Relaxed structures: Pnnm FeAs2(010) on C2/c Ba2ZnO3(010)

5 cells of FeAs2(010) on 1 of Ba2ZnO3(010), with [101] along [100]; the film is strained by −0.2% and −2.9% in the plane and +0.7% along its normal. The learned potential PET-MAD placed the film on the substrate, for up to three pairs of terminations. DFT then relaxed up to 6 Å on each side of the interface, with the rest of the substrate held and the rest of the film rigid, and the same atoms of each slab alone.

The interface (80 As, 32 Ba, 40 Fe, 48 O and 16 Zn atoms), relaxed in r2SCAN+rVV10:
216
Lattice="5.8028 0 0 0.759 12.5339 0 0 0 60.48" pbc="T T F"
Ba 4.804 8.129 6.728
Ba 2.134 10.672 6.727
O 1.474 7.99 7.046
O 5.465 10.808 7.046
Ba 4.388 0.98 7.685
Ba 1.785 5.284 7.687
O 1.618 0.32 7.891
O 4.557 5.946 7.89
O 5.987 3.131 8.127
Zn 1.495 1.993 8.939
Zn 4.681 4.274 8.938
O 3.471 9.397 8.852
O 3.088 3.132 8.97
Zn 1.825 8.302 8.951
Zn 5.116 10.499 8.952
O 1.907 6.648 9.998
O 5.025 12.152 9.999
O 0.571 9.403 10.063
Ba 4.738 7.176 10.19
Ba 2.203 11.625 10.191
O 1.235 1.633 10.918
O 4.941 4.633 10.917
Ba 4.396 1.945 11.244
Ba 1.786 4.323 11.245
Ba 1.842 8.181 12.309
Ba 5.099 10.62 12.309
O 4.442 7.933 12.696
O 2.5 10.868 12.696
O 4.507 0.431 13.517
Ba 1.459 0.943 13.458
Ba 4.723 5.324 13.458
O 1.676 5.836 13.517
O 3.091 3.134 13.558
Zn 4.733 8.314 14.612
O 0.569 9.4 14.602
Zn 2.209 10.487 14.612
Zn 4.353 2.047 14.658
O 0.19 3.134 14.668
Zn 1.829 4.22 14.658
O 3.471 9.4 15.712
O 4.886 6.698 15.753
Ba 1.839 7.21 15.812
Ba 5.103 11.591 15.812
O 2.055 12.103 15.753
O 4.062 1.666 16.574
O 2.12 4.601 16.574
Ba 1.462 1.914 16.96
Ba 4.72 4.353 16.96
Ba 4.743 8.181 17.974
Ba 2.198 10.62 17.974
O 1.54 7.933 18.36
O 5.401 10.868 18.36
Ba 4.361 0.943 19.122
Ba 1.822 5.324 19.122
O 1.605 0.431 19.181
O 0.19 3.134 19.222
O 4.577 5.836 19.181
Zn 1.452 2.047 20.322
O 3.091 3.134 20.332
Zn 4.731 4.22 20.322
Zn 1.831 8.314 20.276
O 3.471 9.4 20.266
Zn 5.11 10.487 20.276
O 1.985 6.698 21.417
O 0.569 9.4 21.376
O 4.957 12.103 21.417
Ba 4.74 7.21 21.476
Ba 2.201 11.591 21.476
O 1.161 1.666 22.238
O 5.022 4.601 22.238
Ba 4.364 1.914 22.624
Ba 1.818 4.353 22.624
Ba 1.875 8.202 23.706
Ba 5.071 10.613 23.725
O 4.568 7.911 24.017
O 2.393 10.913 24.013
Ba 1.455 0.929 24.768
O 3.087 3.139 24.823
Ba 4.729 5.352 24.768
O 4.421 0.397 24.925
O 1.767 5.901 24.91
Zn 1.835 4.237 25.937
Zn 4.339 2.062 25.959
O 5.986 3.152 26.04
Zn 4.824 8.258 25.986
O 0.622 9.367 25.962
Zn 2.166 10.562 25.984
O 3.529 9.452 26.729
O 4.861 6.627 27.046
O 2.007 12.187 27.039
Ba 1.944 7.228 27.339
Ba 5.103 11.613 27.352
O 3.999 1.753 27.84
O 2.187 4.568 27.801
Ba 1.519 1.918 28.214
Ba 4.622 4.418 28.252
As 5.261 1.394 31.001
As 2.092 6.426 30.978
As 3.396 8.92 30.964
As 4.715 11.431 30.986
As 0.793 3.892 31.057
Fe 5.859 5.898 32.043
Fe 1.353 8.411 32.044
Fe 2.672 10.914 32.042
Fe 3.226 0.885 32.058
Fe 4.532 3.389 32.071
As 1.059 0.46 32.737
As 3.69 5.475 32.722
As 4.989 7.985 32.712
As 6.307 10.492 32.72
As 2.386 2.955 32.764
As 3.965 0.45 34.129
As 5.278 2.958 34.137
As 0.787 5.466 34.12
As 2.096 7.975 34.114
As 3.41 10.477 34.114
Fe 0.273 0.91 34.934
Fe 1.586 3.419 34.936
Fe 2.894 5.929 34.922
Fe 4.206 8.433 34.922
Fe 5.519 10.939 34.924
As 2.377 1.371 35.768
As 3.689 3.883 35.769
As 5 6.388 35.759
As 6.312 8.892 35.758
As 1.824 11.396 35.76
As 5.29 1.367 37.094
As 0.799 3.874 37.094
As 2.111 6.381 37.094
As 3.424 8.888 37.094
As 4.736 11.394 37.094
Fe 3.173 0.908 37.925
Fe 4.486 3.415 37.925
Fe 5.798 5.922 37.925
Fe 1.308 8.428 37.925
Fe 2.62 10.935 37.925
As 1.064 0.463 38.755
As 2.377 2.97 38.755
As 3.689 5.476 38.755
As 5.001 7.983 38.755
As 6.314 10.49 38.755
As 3.966 0.462 40.091
As 5.279 2.969 40.091
As 0.788 5.476 40.091
As 2.1 7.982 40.091
As 3.413 10.489 40.091
Fe 0.273 0.91 40.922
Fe 1.585 3.417 40.922
Fe 2.898 5.924 40.922
Fe 4.21 8.431 40.922
Fe 5.522 10.938 40.922
As 2.386 1.363 41.752
As 3.699 3.87 41.752
As 5.011 6.377 41.752
As 6.324 8.884 41.752
As 1.833 11.39 41.752
As 5.29 1.367 43.089
As 0.799 3.874 43.089
As 2.111 6.381 43.089
As 3.424 8.888 43.089
As 4.736 11.394 43.089
Fe 3.173 0.908 43.919
Fe 4.486 3.415 43.919
Fe 5.798 5.922 43.919
Fe 1.308 8.428 43.919
Fe 2.62 10.935 43.919
As 1.064 0.463 44.75
As 2.377 2.97 44.75
As 3.689 5.476 44.75
As 5.001 7.983 44.75
As 6.314 10.49 44.75
As 3.966 0.462 46.085
As 5.279 2.969 46.085
As 0.788 5.476 46.085
As 2.1 7.982 46.085
As 3.413 10.489 46.085
Fe 0.273 0.91 46.916
Fe 1.585 3.417 46.916
Fe 2.898 5.924 46.916
Fe 4.21 8.431 46.916
Fe 5.522 10.938 46.916
As 2.386 1.363 47.747
As 3.699 3.87 47.747
As 5.011 6.377 47.747
As 6.324 8.884 47.747
As 1.833 11.39 47.747
As 5.279 1.374 49.061
As 0.789 3.88 49.061
As 2.101 6.387 49.061
As 3.414 8.894 49.061
As 4.726 11.401 49.061
Fe 3.181 0.908 49.889
Fe 4.494 3.415 49.889
Fe 5.806 5.922 49.889
Fe 1.315 8.428 49.889
Fe 2.628 10.935 49.889
As 1.073 0.454 50.693
As 2.385 2.961 50.693
As 3.698 5.468 50.693
As 5.01 7.975 50.693
As 6.322 10.481 50.693
As 3.995 0.456 52.069
As 5.307 2.963 52.069
As 0.817 5.47 52.069
As 2.129 7.976 52.069
As 3.441 10.483 52.069
Fe 0.344 0.889 52.771
Fe 1.656 3.395 52.771
Fe 2.969 5.902 52.771
Fe 4.281 8.409 52.771
Fe 5.593 10.916 52.771
As 2.408 1.39 53.78
As 3.72 3.897 53.78
As 5.032 6.403 53.78
As 0.542 8.91 53.78
As 1.854 11.417 53.78

The strained slab of Pnnm FeAs2(010) alone (80 As and 40 Fe atoms), relaxed in r2SCAN+rVV10:
120
Lattice="5.8028 0 0 0.759 12.5339 0 0 0 35.84" pbc="T T F"
As 5.27 1.397 6.513
As 0.78 3.904 6.513
As 2.092 6.411 6.513
As 3.404 8.917 6.513
As 4.717 11.424 6.513
Fe 3.207 0.892 7.55
Fe 4.52 3.399 7.55
Fe 5.832 5.905 7.55
Fe 1.341 8.412 7.55
Fe 2.654 10.919 7.55
As 1.038 0.471 8.233
As 2.35 2.978 8.233
As 3.663 5.485 8.233
As 4.975 7.991 8.233
As 6.287 10.498 8.233
As 3.949 0.458 9.621
As 5.261 2.965 9.621
As 0.77 5.471 9.621
As 2.083 7.978 9.621
As 3.395 10.485 9.621
Fe 0.253 0.919 10.431
Fe 1.565 3.426 10.431
Fe 2.878 5.933 10.431
Fe 4.19 8.44 10.431
Fe 5.502 10.946 10.431
As 2.358 1.379 11.261
As 3.67 3.886 11.261
As 4.983 6.392 11.261
As 6.295 8.899 11.261
As 1.804 11.406 11.261
As 5.27 1.374 12.594
As 0.779 3.88 12.594
As 2.092 6.387 12.594
As 3.404 8.894 12.594
As 4.716 11.401 12.594
Fe 3.154 0.914 13.425
Fe 4.466 3.421 13.425
Fe 5.778 5.928 13.425
Fe 1.288 8.435 13.425
Fe 2.6 10.941 13.425
As 1.045 0.469 14.255
As 2.357 2.976 14.255
As 3.669 5.483 14.255
As 4.982 7.989 14.255
As 6.294 10.496 14.255
As 3.946 0.468 15.591
As 5.259 2.975 15.591
As 0.768 5.482 15.591
As 2.081 7.989 15.591
As 3.393 10.495 15.591
Fe 0.253 0.917 16.422
Fe 1.566 3.423 16.422
Fe 2.878 5.93 16.422
Fe 4.19 8.437 16.422
Fe 5.503 10.944 16.422
As 2.367 1.369 17.253
As 3.679 3.876 17.253
As 4.992 6.383 17.253
As 6.304 8.89 17.253
As 1.813 11.397 17.253
As 5.27 1.374 18.589
As 0.779 3.88 18.589
As 2.092 6.387 18.589
As 3.404 8.894 18.589
As 4.716 11.401 18.589
Fe 3.154 0.914 19.419
Fe 4.466 3.421 19.419
Fe 5.778 5.928 19.419
Fe 1.288 8.435 19.419
Fe 2.6 10.941 19.419
As 1.045 0.469 20.249
As 2.357 2.976 20.249
As 3.669 5.483 20.249
As 4.982 7.989 20.249
As 6.294 10.496 20.249
As 3.946 0.468 21.585
As 5.259 2.975 21.585
As 0.768 5.482 21.585
As 2.081 7.989 21.585
As 3.393 10.495 21.585
Fe 0.253 0.917 22.416
Fe 1.566 3.423 22.416
Fe 2.878 5.93 22.416
Fe 4.19 8.437 22.416
Fe 5.503 10.944 22.416
As 2.367 1.369 23.247
As 3.679 3.876 23.247
As 4.992 6.383 23.247
As 6.304 8.89 23.247
As 1.813 11.397 23.247
As 5.26 1.38 24.561
As 0.769 3.886 24.561
As 2.082 6.393 24.561
As 3.394 8.9 24.561
As 4.706 11.407 24.561
Fe 3.161 0.914 25.389
Fe 4.474 3.421 25.389
Fe 5.786 5.928 25.389
Fe 1.296 8.435 25.389
Fe 2.608 10.941 25.389
As 1.053 0.46 26.193
As 2.366 2.967 26.193
As 3.678 5.474 26.193
As 4.99 7.981 26.193
As 6.303 10.488 26.193
As 3.975 0.462 27.569
As 5.287 2.969 27.569
As 0.797 5.476 27.569
As 2.109 7.983 27.569
As 3.422 10.489 27.569
Fe 0.324 0.895 28.27
Fe 1.637 3.401 28.27
Fe 2.949 5.908 28.27
Fe 4.261 8.415 28.27
Fe 5.574 10.922 28.27
As 2.388 1.396 29.28
As 3.7 3.903 29.28
As 5.013 6.41 29.28
As 6.325 8.916 29.28
As 1.835 11.423 29.28
